Relaxed structures from a DFT study of the Si vacancy at the 30° Shockley partial in Si (Fd-3m)

They can include metastable forms and reference structures, such as a clean host or a free molecule. Learned potentials proposed many of the starting structures, and made any amorphous part.

The defect in the perfect supercell (Si575, charge -1, net moment 1 μB), relaxed in r2SCAN:
575
Lattice="20.0042 -18.8602 0 20.0042 18.8602 0 0 0 15.3993" pbc="T T T"
Si 20.006 -16.503 -0.002
Si 22.228 -15.716 -0.001
Si 11.111 -10.218 -0.001
Si 13.337 -7.073 -0.001
Si 8.886 -6.29 0
Si 8.891 -3.932 0
Si 4.445 -3.147 0.002
Si 11.114 -3.145 0
Si 4.446 -0.788 0
Si 11.115 -0.788 0
Si 17.783 -0.78 -0.001
Si 0.002 0 -0.001
Si 6.668 -0.003 0
Si 13.338 0 0.001
Si 6.669 2.355 -0.001
Si 13.336 2.357 0.003
Si 20.001 2.363 0.002
Si 8.892 3.141 0
Si 22.226 3.145 -0.001
Si 15.557 3.151 0.005
Si 8.893 5.498 -0.001
Si 15.55 5.51 0.006
Si 22.22 5.503 0.003
Si 11.115 6.285 0.002
Si 17.771 6.299 0.007
Si 24.445 6.284 0
Si 24.441 8.643 0.003
Si 17.759 8.659 0.002
Si 13.356 9.407 0.027
Si 19.988 9.434 0.007
Si 26.666 9.426 0
Si 19.991 11.792 0.004
Si 26.666 11.784 0.001
Si 15.586 12.561 0.023
Si 22.217 12.571 0.005
Si 22.227 14.929 0.002
Si 17.783 15.715 0.001
Si 32.261 -6.31 1.807
Si 18.894 -15.716 1.923
Si 18.895 -13.358 1.922
Si 25.564 -13.36 1.922
Si 14.447 -12.575 1.922
Si 21.118 -12.572 1.922
Si 14.447 -10.216 1.923
Si 21.119 -10.213 1.921
Si 27.792 -10.218 1.917
Si 16.671 -9.429 1.922
Si 23.343 -9.429 1.918
Si 9.997 -7.075 1.926
Si 16.675 -7.071 1.922
Si 23.373 -7.071 1.901
Si 30.036 -7.08 1.871
Si 12.223 -6.288 1.925
Si 18.899 -6.282 1.92
Si 25.612 -6.295 1.879
Si 32.246 -3.955 1.87
Si 5.556 -3.933 1.927
Si 12.227 -3.93 1.925
Si 18.899 -3.923 1.922
Si 25.59 -3.938 1.9
Si 27.821 -3.168 1.882
Si 34.462 -3.151 1.911
Si 7.779 -3.146 1.926
Si 14.45 -3.143 1.924
Si 21.125 -3.14 1.918
Si 1.113 -0.787 1.925
Si 7.78 -0.789 1.925
Si 14.45 -0.785 1.926
Si 21.119 -0.782 1.923
Si 27.803 -0.808 1.901
Si 34.456 -0.793 1.916
Si 3.335 -0.001 1.925
Si 10.003 -0.002 1.925
Si 16.672 0.006 1.927
Si 23.345 -0.001 1.917
Si 30.033 -0.045 1.879
Si 36.677 -0.002 1.921
Si 30.018 2.325 1.902
Si 3.336 2.357 1.924
Si 10.003 2.355 1.925
Si 16.668 2.364 1.931
Si 23.337 2.358 1.924
Si 36.676 2.356 1.922
Si 5.558 3.143 1.924
Si 12.225 3.142 1.928
Si 25.563 3.138 1.919
Si 32.23 3.139 1.918
Si 18.89 3.151 1.929
Si 12.225 5.499 1.928
Si 18.883 5.51 1.932
Si 25.556 5.497 1.925
Si 32.228 5.498 1.921
Si 7.782 6.285 1.922
Si 14.449 6.282 1.941
Si 21.108 6.29 1.93
Si 27.781 6.281 1.922
Si 21.102 8.648 1.933
Si 27.777 8.64 1.926
Si 10.013 9.423 1.912
Si 16.668 9.431 1.944
Si 23.328 9.428 1.93
Si 30.001 9.428 1.925
Si 23.33 11.786 1.932
Si 18.897 12.573 1.94
Si 25.555 12.569 1.928
Si 18.894 14.931 1.927
Si 21.116 15.715 1.928
Si 14.449 8.635 1.957
Si 16.678 11.788 1.954
Si 20.005 -16.503 3.848
Si 22.228 -15.717 3.848
Si 15.56 -13.36 3.847
Si 22.229 -13.359 3.847
Si 17.783 -12.572 3.847
Si 24.452 -12.573 3.846
Si 11.111 -10.218 3.848
Si 17.784 -10.214 3.846
Si 24.455 -10.215 3.843
Si 13.335 -9.431 3.848
Si 20.007 -9.428 3.845
Si 26.68 -9.433 3.84
Si 13.338 -7.073 3.848
Si 20.021 -7.069 3.839
Si 26.692 -7.075 3.823
Si 15.563 -6.285 3.847
Si 22.25 -6.287 3.829
Si 28.918 -6.296 3.805
Si 15.564 -3.927 3.849
Si 22.243 -3.929 3.838
Si 28.912 -3.94 3.823
Si 35.564 -3.93 3.845
Si 24.471 -3.151 3.829
Si 31.135 -3.161 3.803
Si 11.114 -3.145 3.85
Si 17.786 -3.135 3.85
Si 24.462 -0.792 3.837
Si 31.128 -0.803 3.823
Si 37.787 -0.787 3.848
Si 0.001 -0.001 3.849
Si 6.669 -0.002 3.85
Si 20.006 0.008 3.85
Si 26.688 -0.015 3.829
Si 33.346 -0.005 3.839
Si 26.678 2.345 3.839
Si 6.669 2.356 3.849
Si 33.342 2.353 3.843
Si 8.892 3.142 3.85
Si 28.904 3.123 3.83
Si 35.564 3.143 3.846
Si 8.892 5.5 3.849
Si 28.897 5.486 3.841
Si 31.116 6.284 3.846
Si 11.114 8.643 3.846
Si 13.34 11.785 3.783
Si 8.883 -6.29 3.853
Si 8.891 -3.932 3.851
Si 4.444 -3.146 3.852
Si 4.446 -0.788 3.85
Si 11.115 -0.787 3.85
Si 17.782 -0.775 3.855
Si 13.338 0.001 3.852
Si 13.336 2.358 3.854
Si 19.999 2.367 3.857
Si 15.558 3.148 3.861
Si 22.224 3.147 3.851
Si 15.555 5.504 3.87
Si 22.216 5.506 3.859
Si 11.115 6.286 3.852
Si 17.776 6.293 3.864
Si 24.443 6.285 3.853
Si 17.772 8.65 3.873
Si 24.436 8.644 3.858
Si 13.336 9.43 3.871
Si 19.995 9.432 3.865
Si 26.663 9.425 3.853
Si 19.999 11.789 3.869
Si 26.661 11.784 3.857
Si 15.559 12.573 3.868
Si 22.221 12.571 3.861
Si 22.225 14.929 3.854
Si 17.783 15.715 3.851
Si 30.015 -7.077 5.741
Si 32.233 -6.289 5.721
Si 32.236 -3.934 5.74
Si 18.894 -15.716 5.772
Si 18.894 -13.359 5.772
Si 25.562 -13.36 5.772
Si 14.448 -12.574 5.771
Si 21.117 -12.572 5.771
Si 14.448 -10.216 5.772
Si 21.119 -10.214 5.769
Si 27.786 -10.217 5.769
Si 16.672 -9.429 5.771
Si 23.343 -9.43 5.767
Si 10.001 -7.075 5.775
Si 16.679 -7.071 5.77
Si 23.351 -7.072 5.761
Si 12.225 -6.288 5.774
Si 18.906 -6.284 5.766
Si 25.576 -6.291 5.752
Si 5.555 -3.933 5.777
Si 12.228 -3.929 5.774
Si 18.903 -3.926 5.77
Si 25.576 -3.933 5.759
Si 27.802 -3.155 5.754
Si 7.778 -3.146 5.775
Si 14.451 -3.142 5.774
Si 21.128 -3.143 5.766
Si 34.457 -3.144 5.769
Si 1.111 -0.787 5.775
Si 7.78 -0.788 5.775
Si 14.45 -0.783 5.777
Si 21.122 -0.784 5.771
Si 27.794 -0.796 5.76
Si 34.454 -0.787 5.768
Si 3.334 -0.002 5.774
Si 10.003 -0.001 5.775
Si 16.669 0.016 5.784
Si 23.348 -0.004 5.766
Si 30.016 -0.011 5.751
Si 36.676 0 5.772
Si 30.011 2.347 5.761
Si 3.335 2.356 5.773
Si 10.003 2.357 5.775
Si 16.661 2.38 5.796
Si 23.34 2.355 5.772
Si 36.675 2.357 5.771
Si 5.557 3.142 5.774
Si 12.225 3.146 5.779
Si 25.566 3.135 5.767
Si 32.231 3.14 5.767
Si 18.887 3.158 5.786
Si 12.222 5.504 5.781
Si 18.875 5.518 5.799
Si 25.559 5.494 5.774
Si 32.229 5.498 5.77
Si 7.781 6.286 5.773
Si 14.441 6.3 5.794
Si 21.103 6.294 5.788
Si 27.784 6.275 5.769
Si 27.78 8.636 5.774
Si 14.434 8.657 5.813
Si 21.092 8.653 5.799
Si 10.005 9.426 5.77
Si 16.657 9.439 5.799
Si 23.321 9.43 5.787
Si 30.003 9.427 5.774
Si 16.654 11.795 5.81
Si 23.314 11.787 5.796
Si 18.878 12.574 5.793
Si 25.545 12.569 5.785
Si 18.888 14.932 5.78
Si 21.112 15.715 5.778
Si 20.005 -16.503 7.698
Si 22.227 -15.717 7.698
Si 15.56 -13.359 7.696
Si 22.228 -13.359 7.697
Si 17.783 -12.572 7.697
Si 24.45 -12.574 7.697
Si 11.112 -10.219 7.698
Si 17.785 -10.214 7.696
Si 24.453 -10.216 7.693
Si 13.336 -9.431 7.697
Si 20.008 -9.428 7.695
Si 26.676 -9.433 7.694
Si 13.34 -7.073 7.697
Si 20.015 -7.07 7.694
Si 26.683 -7.076 7.68
Si 8.888 -6.289 7.7
Si 15.565 -6.286 7.696
Si 22.241 -6.287 7.69
Si 28.91 -6.297 7.672
Si 8.892 -3.931 7.7
Si 15.565 -3.928 7.698
Si 22.239 -3.929 7.692
Si 28.912 -3.94 7.683
Si 35.557 -3.926 7.703
Si 31.133 -3.151 7.67
Si 4.442 -3.148 7.701
Si 11.115 -3.143 7.699
Si 17.788 -3.14 7.696
Si 24.465 -3.148 7.688
Si 4.444 -0.789 7.7
Si 11.116 -0.785 7.7
Si 17.785 -0.782 7.701
Si 24.459 -0.79 7.691
Si 31.125 -0.793 7.68
Si 37.785 -0.786 7.698
Si -0.001 -0.001 7.699
Si 6.667 -0.002 7.699
Si 13.339 0.004 7.701
Si 20.009 0.004 7.697
Si 26.684 -0.01 7.689
Si 33.345 -0.001 7.693
Si 26.677 2.349 7.693
Si 6.668 2.356 7.699
Si 13.336 2.363 7.705
Si 20.002 2.363 7.705
Si 33.342 2.356 7.693
Si 8.891 3.143 7.7
Si 22.228 3.144 7.699
Si 28.901 3.132 7.691
Si 35.565 3.144 7.696
Si 15.545 3.185 7.724
Si 8.891 5.501 7.699
Si 22.221 5.502 7.706
Si 28.896 5.491 7.696
Si 11.112 6.291 7.704
Si 17.757 6.317 7.727
Si 24.446 6.283 7.7
Si 31.117 6.283 7.696
Si 11.109 8.649 7.704
Si 24.442 8.642 7.706
Si 13.325 9.449 7.744
Si 19.967 9.442 7.727
Si 26.667 9.424 7.7
Si 13.321 11.799 7.676
Si 19.94 11.799 7.749
Si 26.668 11.783 7.702
Si 15.539 12.577 7.742
Si 22.184 12.571 7.723
Si 22.221 14.928 7.704
Si 17.777 15.717 7.703
Si 15.525 5.559 7.751
Si 17.731 8.679 7.753
Si 18.895 -15.715 9.623
Si 18.895 -13.357 9.622
Si 25.561 -13.361 9.622
Si 14.448 -12.574 9.622
Si 21.118 -12.571 9.622
Si 14.449 -10.216 9.622
Si 21.12 -10.214 9.62
Si 27.787 -10.218 9.62
Si 16.672 -9.429 9.622
Si 23.343 -9.429 9.619
Si 10.002 -7.075 9.624
Si 16.676 -7.071 9.621
Si 23.355 -7.072 9.616
Si 30.02 -7.084 9.604
Si 12.226 -6.288 9.623
Si 18.901 -6.285 9.62
Si 25.584 -6.292 9.614
Si 32.216 -6.274 9.584
Si 5.556 -3.933 9.625
Si 12.228 -3.93 9.623
Si 18.9 -3.927 9.621
Si 25.579 -3.935 9.613
Si 32.245 -3.934 9.601
Si 27.805 -3.157 9.614
Si 7.779 -3.145 9.624
Si 14.451 -3.142 9.623
Si 21.125 -3.143 9.618
Si 34.466 -3.141 9.635
Si 1.108 -0.789 9.625
Si 7.78 -0.787 9.624
Si 14.45 -0.784 9.625
Si 21.121 -0.784 9.622
Si 27.796 -0.799 9.614
Si 34.456 -0.787 9.619
Si 3.331 -0.003 9.624
Si 10.003 0.001 9.624
Si 16.671 0.008 9.624
Si 23.346 -0.002 9.618
Si 30.021 -0.018 9.614
Si 36.677 0.002 9.623
Si 30.013 2.343 9.617
Si 3.334 2.355 9.623
Si 10.003 2.36 9.626
Si 16.665 2.368 9.63
Si 23.34 2.356 9.623
Si 36.677 2.359 9.621
Si 5.556 3.141 9.623
Si 12.226 3.15 9.627
Si 25.565 3.138 9.62
Si 32.231 3.14 9.62
Si 18.888 3.154 9.629
Si 12.22 5.508 9.633
Si 18.88 5.514 9.638
Si 25.559 5.496 9.624
Si 32.229 5.498 9.621
Si 7.779 6.284 9.624
Si 21.106 6.292 9.631
Si 27.784 6.28 9.622
Si 27.781 8.639 9.625
Si 21.097 8.65 9.638
Si 10.006 9.417 9.636
Si 23.325 9.429 9.63
Si 30.004 9.427 9.623
Si 23.326 11.787 9.631
Si 25.552 12.569 9.626
Si 18.885 14.932 9.632
Si 21.109 15.713 9.626
Si 14.404 6.394 9.682
Si 16.594 9.484 9.683
Si 18.78 12.578 9.68
Si 14.338 8.798 9.779
Si 16.495 11.84 9.775
Si 20.008 -18.852 11.549
Si 20.009 -16.497 11.548
Si 22.23 -15.713 11.548
Si 15.56 -13.36 11.547
Si 22.231 -13.356 11.547
Si 17.783 -12.572 11.547
Si 24.453 -12.572 11.547
Si 11.112 -10.218 11.548
Si 17.784 -10.215 11.547
Si 24.455 -10.215 11.544
Si 13.336 -9.431 11.547
Si 20.008 -9.428 11.546
Si 26.678 -9.433 11.545
Si 13.338 -7.073 11.548
Si 20.014 -7.07 11.544
Si 26.706 -7.077 11.538
Si 8.887 -6.289 11.549
Si 15.563 -6.286 11.547
Si 22.24 -6.287 11.541
Si 28.943 -6.313 11.542
Si 28.93 -3.953 11.53
Si 8.891 -3.931 11.549
Si 15.563 -3.928 11.547
Si 22.238 -3.929 11.543
Si 31.16 -3.179 11.542
Si 4.442 -3.148 11.55
Si 11.115 -3.144 11.548
Si 17.786 -3.139 11.546
Si 24.464 -3.148 11.539
Si 4.443 -0.791 11.549
Si 11.115 -0.786 11.549
Si 17.783 -0.78 11.549
Si 24.459 -0.79 11.542
Si 31.134 -0.815 11.539
Si 37.793 -0.776 11.549
Si 6.665 -0.006 11.549
Si 13.337 0.002 11.549
Si 20.007 0.004 11.547
Si 26.684 -0.01 11.539
Si 33.347 -0.003 11.545
Si 26.677 2.349 11.544
Si 6.665 2.35 11.548
Si 33.343 2.354 11.544
Si 8.885 3.136 11.55
Si 22.226 3.145 11.548
Si 28.901 3.132 11.542
Si 35.565 3.143 11.547
Si 28.896 5.492 11.546
Si 24.446 6.284 11.55
Si 31.117 6.284 11.546
Si 26.667 9.426 11.549
Si 35.59 -3.918 11.562
Si 13.335 2.36 11.551
Si 20.002 2.363 11.551
Si 15.552 3.16 11.551
Si 8.883 5.49 11.55
Si 15.541 5.522 11.557
Si 22.221 5.503 11.553
Si 11.101 6.27 11.552
Si 17.765 6.306 11.56
Si 11.11 8.615 11.565
Si 24.442 8.643 11.553
Si 17.749 8.666 11.571
Si 19.979 9.437 11.561
Si 19.978 11.796 11.556
Si 26.667 11.784 11.55
Si 22.208 12.572 11.552
Si 22.223 14.929 11.551
Si 17.794 15.733 11.551
Si 13.175 9.71 11.728
Si 15.242 12.629 11.717
Si 32.687 -6.621 12.983
Si 32.339 -4.15 13.347
Si 30.246 -7.105 13.351
Si 18.895 -15.715 13.473
Si 18.895 -13.358 13.473
Si 25.562 -13.362 13.473
Si 14.448 -12.574 13.472
Si 21.118 -12.571 13.472
Si 14.448 -10.216 13.473
Si 21.12 -10.213 13.471
Si 27.78 -10.221 13.475
Si 16.671 -9.429 13.472
Si 23.343 -9.429 13.469
Si 10 -7.074 13.474
Si 16.675 -7.071 13.472
Si 23.357 -7.072 13.465
Si 12.225 -6.288 13.473
Si 18.9 -6.284 13.47
Si 25.586 -6.294 13.457
Si 5.555 -3.933 13.475
Si 12.227 -3.93 13.473
Si 18.899 -3.926 13.471
Si 25.583 -3.936 13.46
Si 27.811 -3.161 13.45
Si 7.778 -3.147 13.474
Si 14.45 -3.142 13.473
Si 21.124 -3.142 13.468
Si 34.461 -3.133 13.461
Si 1.112 -0.786 13.474
Si 7.779 -0.789 13.474
Si 14.45 -0.784 13.474
Si 21.12 -0.784 13.471
Si 27.798 -0.802 13.46
Si 34.455 -0.783 13.474
Si 3.334 -0.002 13.474
Si 10.002 -0.003 13.474
Si 16.671 0.008 13.473
Si 23.345 -0.002 13.467
Si 30.023 -0.019 13.457
Si 36.677 0.001 13.473
Si 30.013 2.342 13.466
Si 3.335 2.356 13.473
Si 10.001 2.354 13.474
Si 16.665 2.368 13.476
Si 23.339 2.357 13.472
Si 36.677 2.358 13.473
Si 5.556 3.141 13.474
Si 12.224 3.142 13.477
Si 25.564 3.138 13.469
Si 32.231 3.14 13.469
Si 18.889 3.152 13.477
Si 12.222 5.497 13.476
Si 18.881 5.511 13.48
Si 25.559 5.497 13.474
Si 32.229 5.498 13.471
Si 7.779 6.283 13.474
Si 14.437 6.303 13.481
Si 21.107 6.291 13.478
Si 27.783 6.28 13.471
Si 21.101 8.649 13.48
Si 27.78 8.639 13.474
Si 14.403 8.662 13.467
Si 9.992 9.416 13.463
Si 23.327 9.429 13.478
Si 30.003 9.428 13.473
Si 16.628 9.459 13.486
Si 16.635 11.823 13.462
Si 23.326 11.787 13.476
Si 18.872 12.576 13.479
Si 25.552 12.569 13.475
Si 18.895 14.933 13.475
Si 21.115 15.716 13.477
Si 26.755 -7.077 15.347
Si 29.021 -6.322 15.284
Si 31.194 -3.252 15.281
Si 31.151 -0.863 15.347
Si 13.385 11.751 15.251
Si 15.559 -13.361 15.397
Si 22.23 -13.358 15.397
Si 17.782 -12.573 15.397
Si 24.453 -12.572 15.397
Si 17.784 -10.215 15.397
Si 24.454 -10.214 15.395
Si 13.335 -9.431 15.398
Si 20.007 -9.427 15.396
Si 26.677 -9.432 15.392
Si 20.014 -7.069 15.394
Si 15.561 -6.286 15.397
Si 22.24 -6.286 15.388
Si 28.948 -3.966 15.353
Si 15.563 -3.928 15.398
Si 22.239 -3.928 15.391
Si 35.568 -3.937 15.387
Si 17.786 -3.139 15.396
Si 24.466 -3.148 15.384
Si 24.458 -0.79 15.39
Si 37.789 -0.788 15.397
Si 20.007 0.004 15.397
Si 26.684 -0.011 15.384
Si 33.345 -0.004 15.391
Si 26.676 2.349 15.392
Si 33.34 2.353 15.395
Si 28.9 3.133 15.389
Si 35.563 3.141 15.396
Si 28.895 5.493 15.396
Si 31.116 6.284 15.396
Si 11.122 8.641 15.389
